Relaxed crystal structures

MgThV2O8 (P21), relaxed in r2SCAN+U:
{"group": "P2_1", "cell": {"a": 6.595, "b": 7.447, "c": 6.523, "beta": 108.44}, "sites": [["Th", "2a", 0.0294, 0.154, 0.8928], ["Mg", "2a", 0.4753, 0.8665, 0.6677], ["V", "2a", 0.028, 0.1401, 0.3912], ["V", "2a", 0.4576, 0.7828, 0.1592], ["O", "2a", 0.9469, 0.9785, 0.1948], ["O", "2a", 0.1327, 0.292, 0.2565], ["O", "2a", 0.2146, 0.0752, 0.6324], ["O", "2a", 0.8286, 0.2199, 0.4788], ["O", "2a", 0.5407, -0.0996, 0.3876], ["O", "2a", 0.3445, 0.5875, 0.2096], ["O", "2a", 0.2256, 0.8836, 1.0094], ["O", "2a", 0.6031, 0.754, -0.0231]]}

MgThV2O8 (P21), relaxed in r2SCAN+U:
{"group": "P2_1", "cell": {"a": 6.765, "b": 7.715, "c": 6.534, "beta": 108.67}, "sites": [["Th", "2a", 0.0637, 0.154, 0.8976], ["Mg", "2a", 0.5302, 0.8703, 0.6824], ["V", "2a", 0.0816, 0.0966, 0.409], ["V", "2a", 0.416, 0.7691, 0.1427], ["O", "2a", 0.957, 0.9584, 0.2041], ["O", "2a", 0.1902, 0.2402, 0.2701], ["O", "2a", 0.2648, 0.0258, 0.6432], ["O", "2a", 0.9109, 0.1867, 0.5168], ["O", "2a", 0.5079, 0.8842, 0.368], ["O", "2a", 0.3026, 0.5824, 0.1995], ["O", "2a", 0.1911, 0.8649, 0.9861], ["O", "2a", 0.5797, 0.7498, 0.983]]}

MgThV2O8 (Pc), relaxed in r2SCAN+U:
{"group": "Pn", "cell": {"a": 7.822, "b": 6.195, "c": 6.775, "beta": 97.24}, "sites": [["Th", "2a", 0.277, 0.8764, 0.1], ["Mg", "2a", 0.5437, 0.5833, 0.8171], ["V", "2a", 0.205, 0.8736, 0.5536], ["V", "2a", 0.6379, 0.6258, 0.3423], ["O", "2a", 0.2195, 0.6629, 0.3923], ["O", "2a", 0.2268, 0.0843, 0.3933], ["O", "2a", 0.3532, 0.8352, 0.7684], ["O", "2a", 0.0066, 0.8793, 0.6205], ["O", "2a", 0.5914, 0.8651, 0.4526], ["O", "2a", 0.6047, 0.4333, 0.5195], ["O", "2a", 0.5029, 0.6252, 0.1154], ["O", "2a", 0.8379, 0.6215, 0.2926]]}

CeVO4 (P21/c), relaxed in r2SCAN+U:
{"group": "P2_1/n", "cell": {"a": 7.008, "b": 7.231, "c": 6.676, "beta": 105.37}, "sites": [["Ce", "4e", 0.2802, 0.1563, 0.1019], ["V", "4e", 0.3012, 0.165, 0.6148], ["O", "4e", 0.2473, 0.9973, 0.4243], ["O", "4e", 0.3877, 0.3455, 0.4992], ["O", "4e", 0.483, 0.1055, 0.8282], ["O", "4e", 0.1172, 0.2205, 0.7288]]}

LaMgVO5 (P21/c), relaxed in r2SCAN+U:
{"group": "P2_1/n", "cell": {"a": 7.593, "b": 11.695, "c": 5.344, "beta": 106.95}, "sites": [["La", "4e", 0.1825, 0.1059, 0.0949], ["Mg", "4e", 0.829, 0.0763, 0.3892], ["V", "4e", 0.0296, 0.3516, 0.2325], ["O", "4e", 0.1636, 0.4268, 0.4912], ["O", "4e", 0.8342, 0.4269, 0.0806], ["O", "4e", 0.1489, 0.3182, 0.0127], ["O", "4e", 0.9759, 0.2204, 0.326], ["O", "4e", 1.0106, 0.9751, 0.2557]]}
